Relaxed structures from a DFT study of these cases:
- tetrakis(tert-butoxo)hafnium adsorbed on a full inhibitor layer of butanal (bound by butanal → C4H7O* + ½ H2; 3.8 per nm²) on bare Ru(0001)
- the reaction Hf(OtBu)4 → C16H35HfO4* + H* (by C-H scission; Hf(OtBu)4 = tetrakis(tert-butoxo)hafnium) at a full inhibitor layer of butanal (bound by butanal → C4H7O* + ½ H2; 3.8 per nm²) on bare Ru(0001)
- the reaction Hf(OtBu)4 → Hf(OtBu)3* + OtBu* (Hf(OtBu)4 = tetrakis(tert-butoxo)hafnium) at a full inhibitor layer of butanal (bound by butanal → C4H7O* + ½ H2; 3.8 per nm²) on bare Ru(0001)
- the reaction [C4H7O]* + Hf(OtBu)4 → OtBu* + [C4H7O]Hf(OtBu)3* (Hf(OtBu)4 = tetrakis(tert-butoxo)hafnium) at a full inhibitor layer of butanal (bound by butanal → C4H7O* + ½ H2; 3.8 per nm²) on bare Ru(0001)
- tetrakis(tert-butoxo)hafnium adsorbed on a full inhibitor layer of butanal (bound by butanal → C4H7O* + ½ H2; 3.8 per nm²), less one molecule per cell, on bare Ru(0001)
- the reaction Hf(OtBu)4 → C16H35HfO4* + H* (by C-H scission; Hf(OtBu)4 = tetrakis(tert-butoxo)hafnium) at a full inhibitor layer of butanal (bound by butanal → C4H7O* + ½ H2; 3.8 per nm²), less one molecule per cell, on bare Ru(0001)
- the reaction Hf(OtBu)4 → Hf(OtBu)3* + OtBu* (Hf(OtBu)4 = tetrakis(tert-butoxo)hafnium) at a full inhibitor layer of butanal (bound by butanal → C4H7O* + ½ H2; 3.8 per nm²), less one molecule per cell, on bare Ru(0001)
- the reaction [C4H7O]* + Hf(OtBu)4 → OtBu* + [C4H7O]Hf(OtBu)3* (Hf(OtBu)4 = tetrakis(tert-butoxo)hafnium) at a full inhibitor layer of butanal (bound by butanal → C4H7O* + ½ H2; 3.8 per nm²), less one molecule per cell, on bare Ru(0001)

They can include metastable forms and reference structures, such as a clean host or a free molecule. Learned potentials proposed many of the starting structures, and made any amorphous part.

A slab (C40H78HfO10Ru100), relaxed in r2SCAN+rVV10 with the first 50 atoms held:
229
Lattice="13.485 0 0 -6.7425 11.6784 0 0 0 32.5" pbc="T T F"
Ru 0 1.557 6
Ru 2.697 1.557 6
Ru 5.394 1.557 6
Ru 8.091 1.557 6
Ru 10.788 1.557 6
Ru -1.349 3.893 6
Ru 1.348 3.893 6
Ru 4.045 3.893 6
Ru 6.742 3.893 6
Ru 9.439 3.893 6
Ru -2.697 6.229 6
Ru 0 6.229 6
Ru 2.697 6.229 6
Ru 5.394 6.229 6
Ru 8.091 6.229 6
Ru -4.046 8.564 6
Ru -1.349 8.564 6
Ru 1.348 8.564 6
Ru 4.045 8.564 6
Ru 6.742 8.564 6
Ru -5.394 10.9 6
Ru -2.697 10.9 6
Ru 0 10.9 6
Ru 2.697 10.9 6
Ru 5.394 10.9 6
Ru 1.348 0.779 8.126
Ru 4.045 0.779 8.126
Ru 6.742 0.779 8.126
Ru 9.439 0.779 8.126
Ru 12.136 0.779 8.126
Ru 0 3.114 8.126
Ru 2.697 3.114 8.126
Ru 5.394 3.114 8.126
Ru 8.091 3.114 8.126
Ru 10.788 3.114 8.126
Ru -1.349 5.45 8.126
Ru 1.348 5.45 8.126
Ru 4.045 5.45 8.126
Ru 6.742 5.45 8.126
Ru 9.439 5.45 8.126
Ru -2.697 7.786 8.126
Ru 0 7.786 8.126
Ru 2.697 7.786 8.126
Ru 5.394 7.786 8.126
Ru 8.091 7.786 8.126
Ru -4.046 10.121 8.126
Ru -1.349 10.121 8.126
Ru 1.348 10.121 8.126
Ru 4.045 10.121 8.126
Ru 6.742 10.121 8.126
Ru 2.687 1.557 10.231
Ru 5.399 1.55 10.247
Ru 8.087 1.56 10.244
Ru 10.8 1.552 10.224
Ru 9.437 3.877 10.245
Ru 5.395 6.214 10.244
Ru 8.071 6.237 10.238
Ru -1.348 8.559 10.234
Ru 4.041 8.564 10.246
Ru -2.689 10.881 10.232
Ru -0.015 10.906 10.246
Ru 2.691 10.893 10.231
Ru 5.387 10.898 10.243
Ru -0.004 1.56 10.267
Ru -1.346 3.882 10.271
Ru 1.347 3.889 10.259
Ru 4.043 3.883 10.252
Ru 6.731 3.89 10.298
Ru -2.704 6.237 10.258
Ru 0.005 6.218 10.255
Ru 2.683 6.232 10.264
Ru 6.745 8.549 10.252
Ru -4.057 8.557 10.275
Ru 1.344 8.556 10.255
Ru -5.409 10.893 10.262
Ru 4.004 0.727 12.32
Ru 1.353 0.769 12.294
Ru 6.769 0.785 12.296
Ru 12.149 0.786 12.274
Ru 2.76 3.11 12.296
Ru 5.329 3.099 12.329
Ru 8.143 3.108 12.295
Ru 10.725 3.112 12.315
Ru -1.378 5.44 12.27
Ru 1.32 5.433 12.336
Ru 4.039 5.446 12.274
Ru 9.428 5.453 12.273
Ru 0.018 7.77 12.303
Ru 2.704 7.799 12.314
Ru 8.098 7.769 12.344
Ru -4.068 10.11 12.283
Ru -1.317 10.115 12.306
Ru 1.354 10.121 12.263
Ru 6.669 10.136 12.323
Ru 4.095 10.161 12.277
Ru 9.396 0.734 12.351
Ru -0.031 3.088 12.389
Ru 6.719 5.414 12.394
Ru -2.672 7.759 12.362
Ru 5.306 7.76 12.375
O 3.919 2.785 14.136
O 9.44 2.878 14.122
H 3.166 8.522 14.138
O 5.246 9.992 14.087
C 2.863 0.573 14.213
H 1.883 1.126 14.222
C 7.968 6.122 14.241
H -0.238 7.972 14.184
C -1.286 8.5 14.166
C 8.383 0.664 14.301
H 7.391 1.185 14.32
H 8.93 5.521 14.296
C 4.074 7.856 14.284
O -1.252 9.795 14.344
H -4.021 10.021 14.27
C 3.994 1.449 14.36
C 9.509 1.547 14.37
O 1.035 5.188 14.355
H -1.154 5.875 14.405
O 8.082 7.431 14.361
C 5.256 8.663 14.372
C 0.844 3.885 14.459
C -2.355 7.632 14.549
H 1.249 10.209 14.536
C -0.412 3.238 14.575
C 6.772 5.416 14.581
H 1.732 3.305 14.727
H -1.281 3.878 14.695
H 12.402 1.185 14.842
H 3.599 5.786 14.851
H 6.003 6.109 14.895
C -3.94 10.927 14.942
H 4.827 1.125 14.988
H 10.365 1.227 14.965
H 6.085 8.338 15.002
H 7.574 3.487 15.083
H -2.773 5.574 15.061
C -1.942 6.281 15.071
H -3.196 8.103 15.053
C 1.671 11.062 15.108
H 5.833 3.645 15.312
C 3.774 6.771 15.311
H 2.715 10.798 15.314
H -6.068 10.87 15.344
C -0.507 1.96 15.375
C 6.791 4.164 15.424
H -2.985 10.744 15.44
H 0.489 1.534 15.502
H 1.672 7.237 15.457
C -5.123 10.809 15.891
H 4.623 6.661 15.992
C 2.537 7.158 16.118
H -0.185 11.39 16.17
H -5.095 9.855 16.418
C 0.863 11.183 16.397
H 2.435 2.369 16.501
C -1.323 6.326 16.467
H -0.492 7.034 16.504
H 2.685 8.12 16.617
H -5.102 11.613 16.634
C -1.121 2.211 16.749
H 11.35 2.612 16.659
H 5.354 10.241 16.722
H -0.944 5.342 16.753
H 3.548 3.671 16.926
C 7.032 4.513 16.896
H 2.308 6.401 16.871
H 7.996 0.313 17.022
H 7.997 5.011 17.022
H 0.897 10.254 16.971
H -2.069 6.637 17.199
H 12.334 1.295 17.342
H -0.523 2.938 17.304
C 2.739 3.041 17.304
H 6.26 5.187 17.278
H 4.039 0.599 17.366
H 4.632 8.788 17.436
H 7.033 3.615 17.52
H -4.393 7.838 17.537
H 1.888 3.675 17.564
H 6.379 9.061 17.557
H -2.347 9.3 17.647
C 5.402 9.552 17.568
H 5.189 1.896 17.741
H 10.538 0.031 18.034
C 4.35 1.314 18.131
C 3.181 2.221 18.508
C -4.305 7.627 18.606
H -3.754 6.692 18.731
C -2.243 9.073 18.712
H -1.569 8.221 18.818
H 3.037 10.312 18.815
O 2.087 1.411 18.909
C 5.205 10.304 18.879
C 3.861 11.026 18.883
H 4.694 0.752 19.003
H 8.175 7.485 19.012
O 6.234 11.278 18.993
O -4.408 9.933 19.194
H -1.792 9.935 19.206
C -3.606 8.775 19.331
H 4.401 3.773 19.4
C 3.562 3.13 19.672
Hf -5.434 11.486 19.653
H 3.747 11.605 19.802
H 2.714 3.759 19.95
H 4.522 8.579 20.017
H 6.272 8.844 20.066
C 5.299 9.345 20.064
H 3.848 2.532 20.54
C -3.465 8.462 20.818
H -2.852 7.572 20.975
H 5.19 9.894 21.002
H -4.448 8.292 21.262
H -2.997 9.303 21.335
O -5.469 11.621 21.564
H -0.629 1.58 22.371
H 1.769 2.362 22.475
H 5.705 11.6 22.838
C 1.076 0.363 22.898
H 3.037 1.256 23.022
C -0.386 0.768 23.06
C 1.996 1.549 23.167
H 7.52 10.017 23.586
H -4.286 10.572 23.671
C -5.326 10.871 23.815
H -0.59 1.105 24.078
H 1.877 1.916 24.188
H -5.468 11.142 24.863

A slab (C40H78HfO10Ru100), relaxed in r2SCAN+rVV10 with the first 50 atoms held:
229
Lattice="13.485 0 0 -6.7425 11.6784 0 0 0 32.5" pbc="T T F"
Ru 0 1.557 6
Ru 2.697 1.557 6
Ru 5.394 1.557 6
Ru 8.091 1.557 6
Ru 10.788 1.557 6
Ru -1.349 3.893 6
Ru 1.348 3.893 6
Ru 4.045 3.893 6
Ru 6.742 3.893 6
Ru 9.439 3.893 6
Ru -2.697 6.229 6
Ru 0 6.229 6
Ru 2.697 6.229 6
Ru 5.394 6.229 6
Ru 8.091 6.229 6
Ru -4.046 8.564 6
Ru -1.349 8.564 6
Ru 1.348 8.564 6
Ru 4.045 8.564 6
Ru 6.742 8.564 6
Ru -5.394 10.9 6
Ru -2.697 10.9 6
Ru 0 10.9 6
Ru 2.697 10.9 6
Ru 5.394 10.9 6
Ru 1.348 0.779 8.126
Ru 4.045 0.779 8.126
Ru 6.742 0.779 8.126
Ru 9.439 0.779 8.126
Ru 12.136 0.779 8.126
Ru 0 3.114 8.126
Ru 2.697 3.114 8.126
Ru 5.394 3.114 8.126
Ru 8.091 3.114 8.126
Ru 10.788 3.114 8.126
Ru -1.349 5.45 8.126
Ru 1.348 5.45 8.126
Ru 4.045 5.45 8.126
Ru 6.742 5.45 8.126
Ru 9.439 5.45 8.126
Ru -2.697 7.786 8.126
Ru 0 7.786 8.126
Ru 2.697 7.786 8.126
Ru 5.394 7.786 8.126
Ru 8.091 7.786 8.126
Ru -4.046 10.121 8.126
Ru -1.349 10.121 8.126
Ru 1.348 10.121 8.126
Ru 4.045 10.121 8.126
Ru 6.742 10.121 8.126
Ru 2.685 1.558 10.231
Ru 5.398 1.551 10.246
Ru 8.085 1.56 10.243
Ru 10.801 1.553 10.223
Ru 9.44 3.878 10.246
Ru 5.397 6.214 10.244
Ru 8.071 6.236 10.239
Ru -1.349 8.559 10.235
Ru 4.041 8.565 10.244
Ru -2.69 10.88 10.231
Ru -0.015 10.907 10.246
Ru 2.692 10.892 10.23
Ru 5.388 10.899 10.243
Ru -0.004 1.561 10.269
Ru -1.344 3.88 10.273
Ru 1.347 3.889 10.26
Ru 4.043 3.884 10.251
Ru 6.732 3.891 10.299
Ru -2.701 6.237 10.26
Ru 0.004 6.217 10.255
Ru 2.683 6.232 10.263
Ru 6.745 8.55 10.252
Ru -4.056 8.557 10.276
Ru 1.344 8.555 10.255
Ru -5.408 10.895 10.264
Ru 4.004 0.73 12.316
Ru 9.397 0.735 12.343
Ru 1.352 0.769 12.3
Ru 6.769 0.787 12.296
Ru 12.149 0.787 12.275
Ru 2.76 3.112 12.297
Ru 5.328 3.1 12.328
Ru 8.146 3.109 12.294
Ru 10.728 3.11 12.318
Ru -1.375 5.439 12.271
Ru 1.32 5.434 12.334
Ru 4.039 5.446 12.274
Ru 9.432 5.453 12.276
Ru 0.016 7.769 12.303
Ru 2.704 7.801 12.311
Ru 8.098 7.768 12.345
Ru -4.068 10.111 12.285
Ru -1.317 10.117 12.305
Ru 1.353 10.121 12.261
Ru 6.669 10.137 12.324
Ru 4.097 10.16 12.276
Ru -0.027 3.088 12.399
Ru 6.721 5.414 12.393
Ru -2.67 7.76 12.367
Ru 5.307 7.76 12.372
O 3.907 2.785 14.134
O 9.454 2.869 14.124
H 3.163 8.517 14.136
O 5.25 9.983 14.088
C 2.844 0.574 14.199
H 1.864 1.132 14.226
C 7.973 6.122 14.24
H -0.249 7.976 14.191
C -1.291 8.51 14.169
C 8.379 0.664 14.285
H 7.392 1.194 14.32
C 3.981 1.446 14.346
H 8.937 5.525 14.29
C 4.072 7.849 14.279
O -1.252 9.807 14.339
H -4.07 10.023 14.269
C 9.515 1.536 14.363
O 1.028 5.205 14.354
O 8.08 7.432 14.362
C 5.253 8.654 14.374
C 0.844 3.906 14.488
H -1.165 5.893 14.49
H 1.219 10.208 14.482
C -0.408 3.253 14.593
C 6.781 5.411 14.581
C -2.366 7.653 14.558
H -1.281 3.892 14.685
H 1.734 3.336 14.782
H 3.578 5.773 14.797
H 12.441 1.193 14.908
H 6.009 6.1 14.897
C -3.949 10.931 14.933
H 4.805 1.12 14.986
H 10.369 1.205 14.957
H -3.208 8.139 15.046
H 6.084 8.323 14.999
H 7.606 3.493 15.083
H -2.795 5.609 15.115
C -1.964 6.317 15.125
C 1.666 11.046 15.063
H 2.709 10.767 15.239
H 5.857 3.618 15.273
C 3.767 6.744 15.282
C -0.504 1.998 15.431
C 6.802 4.152 15.411
H -2.979 10.745 15.397
H -6.064 10.881 15.42
H 1.683 7.287 15.453
H 0.498 1.603 15.613
C -5.096 10.831 15.927
H 4.619 6.604 15.954
C 2.541 7.122 16.108
H -0.163 11.367 16.17
C 0.886 11.139 16.37
C -1.39 6.415 16.538
H -5.045 9.889 16.477
H 4.905 10.658 16.5
H 2.843 2.323 16.578
H 11.287 2.651 16.625
H -0.528 7.087 16.561
H -5.044 11.655 16.646
H 2.729 8.037 16.676
C -1.174 2.292 16.771
H 2.274 6.326 16.803
C 7 4.488 16.893
H -1.065 5.434 16.893
H 0.918 10.193 16.915
H 8.045 0.244 17.009
H 7.954 5 17.051
H -2.142 6.802 17.229
H 6.42 8.75 17.245
H 4.31 2.979 17.311
H -0.62 3.062 17.312
H 6.207 5.146 17.262
H 3.52 9.854 17.258
H 12.29 1.401 17.4
H -2.444 9.563 17.372
C 4.346 10.546 17.432
H 3.9 1.261 17.526
C 3.489 2.273 17.456
H 6.996 3.581 17.503
H 1.479 4.075 17.687
H 3.925 11.514 17.709
H 5.043 7.932 18.007
C 5.837 8.667 18.164
H -4.174 7.962 18.29
C -2.015 9.672 18.371
H -1.192 8.96 18.467
C 5.253 10.026 18.541
H -1.612 10.683 18.467
C 2.077 3.993 18.598
H 2.862 4.753 18.564
C 2.682 2.598 18.706
O 6.317 10.947 18.704
O 1.618 1.661 18.802
H 6.494 8.303 18.957
C -3.712 8.051 19.277
O -4.088 10.403 19.288
H -2.97 7.258 19.39
C -3.075 9.428 19.442
H 1.432 4.194 19.456
Hf -5.561 11.6 19.551
H 3.65 9.236 19.776
H 4.394 3.187 19.913
C 4.488 9.933 19.859
H 3.964 1.473 20.036
C 3.557 2.486 19.953
H -4.487 7.908 20.034
H 4.097 10.915 20.134
H 5.15 9.589 20.657
H 2.969 2.699 20.849
C -2.477 9.58 20.837
H -1.69 8.843 21.011
H -2.051 10.578 20.956
O 0.888 0.089 21.435
H -3.254 9.446 21.592
H -0.761 1.998 22.201
H 0.907 2.582 22.305
C 0.671 0.486 22.773
C 0.168 1.927 22.77
H 5.439 11.292 22.817
H 2.746 1.018 23.051
H 6.728 10.2 23.35
C 6.371 11.232 23.382
C 1.996 0.378 23.521
H -4.385 11.027 23.496
H -0.02 2.28 23.786
H 6.167 11.497 24.421
H 1.882 0.682 24.564

A slab (C40H78HfO10Ru100), relaxed in r2SCAN+rVV10 with the first 50 atoms held:
229
Lattice="13.485 0 0 -6.7425 11.6784 0 0 0 32.5" pbc="T T F"
Ru 0 1.557 6
Ru 2.697 1.557 6
Ru 5.394 1.557 6
Ru 8.091 1.557 6
Ru 10.788 1.557 6
Ru -1.349 3.893 6
Ru 1.348 3.893 6
Ru 4.045 3.893 6
Ru 6.742 3.893 6
Ru 9.439 3.893 6
Ru -2.697 6.229 6
Ru 0 6.229 6
Ru 2.697 6.229 6
Ru 5.394 6.229 6
Ru 8.091 6.229 6
Ru -4.046 8.564 6
Ru -1.349 8.564 6
Ru 1.348 8.564 6
Ru 4.045 8.564 6
Ru 6.742 8.564 6
Ru -5.394 10.9 6
Ru -2.697 10.9 6
Ru 0 10.9 6
Ru 2.697 10.9 6
Ru 5.394 10.9 6
Ru 1.348 0.779 8.126
Ru 4.045 0.779 8.126
Ru 6.742 0.779 8.126
Ru 9.439 0.779 8.126
Ru 12.136 0.779 8.126
Ru 0 3.114 8.126
Ru 2.697 3.114 8.126
Ru 5.394 3.114 8.126
Ru 8.091 3.114 8.126
Ru 10.788 3.114 8.126
Ru -1.349 5.45 8.126
Ru 1.348 5.45 8.126
Ru 4.045 5.45 8.126
Ru 6.742 5.45 8.126
Ru 9.439 5.45 8.126
Ru -2.697 7.786 8.126
Ru 0 7.786 8.126
Ru 2.697 7.786 8.126
Ru 5.394 7.786 8.126
Ru 8.091 7.786 8.126
Ru -4.046 10.121 8.126
Ru -1.349 10.121 8.126
Ru 1.348 10.121 8.126
Ru 4.045 10.121 8.126
Ru 6.742 10.121 8.126
Ru 5.394 1.548 10.225
Ru 2.691 1.553 10.248
Ru 10.784 1.562 10.23
Ru -1.358 3.886 10.242
Ru 1.353 3.891 10.229
Ru 4.053 3.883 10.246
Ru 6.732 3.882 10.25
Ru 0.014 6.236 10.25
Ru 5.4 6.209 10.221
Ru -1.347 8.556 10.235
Ru 1.351 8.56 10.249
Ru 4.04 8.559 10.242
Ru 0.002 10.896 10.242
Ru 5.397 10.887 10.237
Ru -0.006 1.551 10.257
Ru 8.096 1.556 10.263
Ru 9.445 3.887 10.264
Ru -2.694 6.248 10.27
Ru 2.69 6.23 10.255
Ru 8.066 6.251 10.268
Ru -4.059 8.562 10.263
Ru 6.754 8.569 10.266
Ru -5.405 10.886 10.252
Ru -2.709 10.869 10.258
Ru 2.688 10.912 10.257
Ru 4.05 0.747 12.269
Ru 1.327 0.805 12.287
Ru 6.763 0.761 12.281
Ru 12.127 0.794 12.277
Ru 2.718 3.121 12.283
Ru 8.074 3.107 12.285
Ru 10.791 3.099 12.32
Ru 0.021 3.163 12.279
Ru -1.34 5.429 12.268
Ru 1.328 5.417 12.295
Ru 4.059 5.436 12.266
Ru 6.741 5.408 12.331
Ru 9.438 5.463 12.286
Ru 0.053 7.78 12.324
Ru 2.712 7.783 12.317
Ru -4.141 10.11 12.328
Ru -1.311 10.116 12.289
Ru 1.367 10.134 12.267
Ru 4.105 10.128 12.251
Ru 9.43 0.758 12.404
Ru 5.387 3.049 12.396
Ru 5.336 7.731 12.366
Ru 8.112 7.687 12.427
Ru -2.658 7.772 12.377
Ru 6.74 10.152 12.496
O 0.304 4.466 13.965
H 9.264 5.993 14.109
H 3.15 8.406 14.113
C -1.17 8.559 14.122
O 5.185 9.913 14.069
O -5.348 10.022 14.084
H 1.977 1.019 14.152
H 4.12 0.967 14.154
C 4.967 1.737 14.168
C 4.08 7.743 14.218
H -0.13 7.991 14.169
C 10.622 1.441 14.271
O 10.737 2.761 14.326
O 3.094 3.249 14.284
C 8.279 6.602 14.303
C 5.244 8.576 14.345
O -1.096 9.853 14.32
H 6.688 0.421 14.409
H 11.573 0.843 14.371
C 4.406 3.039 14.398
C 7.204 5.567 14.407
H 0.178 0.787 14.502
H 7.538 3.429 14.515
C -2.27 7.75 14.544
C 9.398 0.796 14.611
H 3.672 5.653 14.75
H -1.191 5.894 14.724
C 1.198 0.644 14.867
H 8.668 1.535 14.932
H 6.325 5.996 14.893
C 6.135 1.211 14.968
H 4.947 3.745 15.025
H -3.077 8.328 14.984
H 6.039 8.287 15.033
H 3.313 10.477 15.024
H -3.146 10.848 14.997
H 6.832 2.023 15.116
C 0.663 4.167 15.239
C 7.679 4.318 15.16
C 3.821 6.635 15.226
C -5.277 10.879 15.241
H 8.763 4.361 15.313
C -1.922 6.483 15.288
H 1.592 10.738 15.27
H -2.794 5.835 15.409
H 1.691 6.937 15.369
C 2.584 11.192 15.403
H 1.634 4.553 15.518
O 8.513 7.253 15.512
H 1.333 1.333 15.702
H -1.045 3.079 15.699
C -3.876 10.754 15.801
H 4.687 6.54 15.89
H 6.161 10.655 15.942
C 2.565 6.978 16.025
C -0.089 3.442 16.069
H -1.434 11.318 16.208
C 5.778 0.611 16.326
H -3.723 9.795 16.29
C 7.176 10.447 16.279
H 5.909 4.15 16.45
H 2.628 7.99 16.435
C 6.995 4.077 16.503
H -0.418 7.415 16.549
H 7.257 9.378 16.476
H -3.7 11.54 16.539
C -1.323 6.81 16.657
H 6.684 0.474 16.922
H 5.105 1.277 16.874
H 7.24 3.093 16.912
H 2.405 6.285 16.852
C 2.852 11.437 16.89
H 10.62 0.11 17.039
H 2.477 2.967 17.074
H 9.428 3.122 17.213
H 11.012 3.89 17.184
H 7.312 4.807 17.247
H -1.055 5.895 17.188
H -6.127 10.978 17.217
H 8.925 0.52 17.3
H -2.019 7.383 17.276
C 0.335 3.039 17.448
H 4.564 8.41 17.444
Hf 8.551 7.154 17.5
H 2.72 10.52 17.47
H 0.173 1.955 17.553
C 1.778 3.365 17.816
C 10.268 3.43 17.835
H 1.939 4.444 17.869
H 4.485 5.853 17.917
O 6.746 7.195 18.137
H -2.06 10.382 18.06
H -0.336 3.484 18.194
O 9.368 5.597 18.244
H 10.703 2.538 18.29
O -4.016 8.646 18.3
C 4.821 8.541 18.496
H 5.409 9.456 18.588
H -4.336 11.273 18.711
H 2.033 2.946 18.791
C 9.823 4.423 18.902
C 4.811 6.056 18.937
H -1.414 8.949 18.87
C 5.627 7.345 18.993
C -2.053 9.825 18.996
H 7.835 3.581 19.122
H 3.899 8.659 19.07
H -1.714 5.305 19.234
H 5.419 5.215 19.277
C -3.47 9.403 19.371
H 3.928 6.127 19.575
C -4.35 10.63 19.592
C 8.683 3.86 19.747
C -2.493 4.801 19.807
H -5.382 10.327 19.781
H -1.623 10.458 19.774
H 9.015 2.973 20.292
H -2.065 3.909 20.27
C 6.125 7.59 20.414
H -2.819 7.654 20.444
H 6.723 8.502 20.449
H -3.995 11.21 20.447
H 8.352 4.606 20.473
H -2.83 5.469 20.601
C -3.442 8.531 20.622
H 6.743 6.753 20.745
H -4.448 8.197 20.881
H 5.288 7.699 21.107
H -3.031 9.082 21.471

A slab (C40H78HfO10Ru100), relaxed in r2SCAN+rVV10 with the first 50 atoms held:
229
Lattice="13.485 0 0 -6.7425 11.6784 0 0 0 32.5" pbc="T T F"
Ru 0 1.557 6
Ru 2.697 1.557 6
Ru 5.394 1.557 6
Ru 8.091 1.557 6
Ru 10.788 1.557 6
Ru -1.349 3.893 6
Ru 1.348 3.893 6
Ru 4.045 3.893 6
Ru 6.742 3.893 6
Ru 9.439 3.893 6
Ru -2.697 6.229 6
Ru 0 6.229 6
Ru 2.697 6.229 6
Ru 5.394 6.229 6
Ru 8.091 6.229 6
Ru -4.046 8.564 6
Ru -1.349 8.564 6
Ru 1.348 8.564 6
Ru 4.045 8.564 6
Ru 6.742 8.564 6
Ru -5.394 10.9 6
Ru -2.697 10.9 6
Ru 0 10.9 6
Ru 2.697 10.9 6
Ru 5.394 10.9 6
Ru 1.348 0.779 8.126
Ru 4.045 0.779 8.126
Ru 6.742 0.779 8.126
Ru 9.439 0.779 8.126
Ru 12.136 0.779 8.126
Ru 0 3.114 8.126
Ru 2.697 3.114 8.126
Ru 5.394 3.114 8.126
Ru 8.091 3.114 8.126
Ru 10.788 3.114 8.126
Ru -1.349 5.45 8.126
Ru 1.348 5.45 8.126
Ru 4.045 5.45 8.126
Ru 6.742 5.45 8.126
Ru 9.439 5.45 8.126
Ru -2.697 7.786 8.126
Ru 0 7.786 8.126
Ru 2.697 7.786 8.126
Ru 5.394 7.786 8.126
Ru 8.091 7.786 8.126
Ru -4.046 10.121 8.126
Ru -1.349 10.121 8.126
Ru 1.348 10.121 8.126
Ru 4.045 10.121 8.126
Ru 6.742 10.121 8.126
Ru 5.401 1.557 10.219
Ru 8.094 1.56 10.249
Ru 10.778 1.564 10.224
Ru -1.36 3.888 10.241
Ru 1.352 3.891 10.24
Ru 5.402 6.205 10.226
Ru -1.345 8.556 10.237
Ru 4.036 8.561 10.235
Ru -5.404 10.894 10.239
Ru -0.003 10.896 10.248
Ru 0.007 1.554 10.267
Ru 2.68 1.561 10.259
Ru 4.046 3.878 10.257
Ru 6.738 3.888 10.251
Ru 9.44 3.891 10.252
Ru -2.7 6.241 10.272
Ru 0.006 6.245 10.252
Ru 2.694 6.232 10.258
Ru 8.079 6.226 10.255
Ru -4.05 8.562 10.274
Ru 1.345 8.557 10.267
Ru 6.747 8.569 10.264
Ru -2.704 10.871 10.254
Ru 2.691 10.908 10.263
Ru 5.398 10.88 10.253
Ru 1.334 0.764 12.314
Ru 4.069 0.775 12.26
Ru 6.765 0.772 12.283
Ru 12.11 0.806 12.281
Ru 2.703 3.105 12.322
Ru 8.075 3.147 12.283
Ru 10.774 3.115 12.315
Ru 0.02 3.156 12.29
Ru -1.338 5.422 12.28
Ru 1.311 5.434 12.297
Ru 4.055 5.438 12.272
Ru 6.769 5.438 12.298
Ru 9.404 5.461 12.291
Ru 5.367 7.72 12.349
Ru 8.091 7.712 12.304
Ru 0.025 7.785 12.333
Ru 2.692 7.785 12.325
Ru -4.102 10.138 12.306
Ru -1.331 10.112 12.304
Ru 1.36 10.124 12.278
Ru 4.092 10.117 12.275
Ru 9.424 0.764 12.385
Ru 5.395 3.093 12.4
Ru -2.714 7.775 12.384
Ru 6.705 10.138 12.467
O 0.129 4.594 13.921
O -5.354 10.986 13.883
H 4.249 0.981 14.142
C 5.038 1.804 14.146
O 5.256 9.832 14.109
C 10.647 1.426 14.223
C 4.172 7.633 14.22
H 3.179 8.182 14.242
C -1.407 8.56 14.224
H 11.621 0.845 14.274
O 10.743 2.743 14.314
O 3.115 3.239 14.334
H -0.426 7.965 14.305
O -1.3 9.866 14.339
H 6.855 0.608 14.365
C 4.427 3.064 14.449
C 5.306 8.495 14.356
H 3.656 5.544 14.529
C 9.442 0.76 14.593
C -2.596 7.838 14.561
C 6.258 1.375 14.917
H -3.374 8.5 14.936
H 3.294 10.395 14.865
H 8.727 1.492 14.955
H 6.901 2.252 15.013
H -1.594 5.995 14.962
H 6.106 8.167 15.015
H 4.96 3.744 15.122
C 4.17 6.373 15.052
C 0.453 4.287 15.215
H -3.331 5.907 15.176
H 5.205 6.058 15.217
H 8.132 8.912 15.173
H 1.6 10.712 15.192
H 0.374 1.309 15.277
C -2.459 6.554 15.333
C 2.615 11.116 15.314
H 2.818 0.986 15.442
H 1.519 4.327 15.408
H -3.212 11.02 15.355
C -5.362 11.072 15.354
H 6.043 11.58 15.559
H 8.665 3.857 15.737
H 7.759 6.111 15.711
C 0.274 0.34 15.776
H -1.492 3.861 15.808
C -4.019 11.628 15.772
C -5.577 9.672 15.927
C -0.456 3.925 16.122
H 2.396 6.785 16.238
H -1.296 11.497 16.192
C 5.957 0.774 16.288
H 6.882 9.535 16.26
C 3.459 6.576 16.386
C 7.444 5.955 16.747
H 6.885 0.605 16.838
H 7.788 2.758 16.798
C 8.426 3.649 16.787
C -2.28 6.857 16.821
H -4.924 9.497 16.784
C 2.952 11.24 16.801
H 0.344 0.501 16.855
H 5.332 1.458 16.869
H 3.905 7.413 16.931
H -3.938 11.61 16.862
H 3.989 11.559 16.925
H 3.551 5.681 17.005
H -1.451 7.554 16.973
H 10.234 2.481 17.076
H 1.86 2.729 17.163
H -3.185 7.307 17.238
H 9.061 0.294 17.306
O 6.815 7.015 17.298
H 2.834 10.279 17.308
C 7.677 4.799 17.376
H -2.061 5.952 17.388
C 9.709 3.315 17.547
C -0.135 3.508 17.521
H 10.384 4.171 17.557
H -0.617 2.538 17.703
H 1.834 4.381 17.774
C 1.347 3.407 17.851
H -0.622 4.192 18.23
H 7.327 4.69 18.405
H 12.297 0.331 18.526
H 9.494 3.043 18.585
H -5.481 11.518 18.843
H 1.495 3.04 18.869
H 2.525 6.413 19.004
H 4.115 4.414 19.077
O 6.272 9.549 19.147
Hf 6.51 7.627 19.153
H 10.063 5.709 19.421
C 12.11 0.04 19.56
H 4.358 11.308 19.621
O 4.981 6.758 19.898
H -2.829 7.306 19.898
C -5.676 11.222 19.876
C 6.389 10.679 20.004
C 2.618 6.501 20.086
H 12.166 0.933 20.186
C 4.185 4.532 20.16
O 8.039 7.183 20.198
H -4.953 10.453 20.157
C -3.217 6.358 20.274
H 2.499 7.551 20.358
H 1.214 0.415 20.517
H 5.174 4.197 20.481
C 3.981 5.994 20.546
H 3.433 3.893 20.626
H 1.814 5.926 20.551
H 8.235 4.593 20.715
H -2.452 5.89 20.897
C 8.988 6.585 21.068
C 6.111 10.235 21.438
H 5.109 9.804 21.508
C 8.417 5.26 21.56
H 6.841 9.482 21.748
H -3.899 8.5 21.865
H 7.474 5.427 22.083
C 4.14 6.182 22.052
H 6.174 11.075 22.133
H 9.112 4.768 22.243
C -4.257 7.537 22.233
H 4.029 7.236 22.312
H 5.128 5.847 22.371
H 3.388 5.608 22.596
H 8.303 7.698 22.789
H -3.51 7.13 22.917
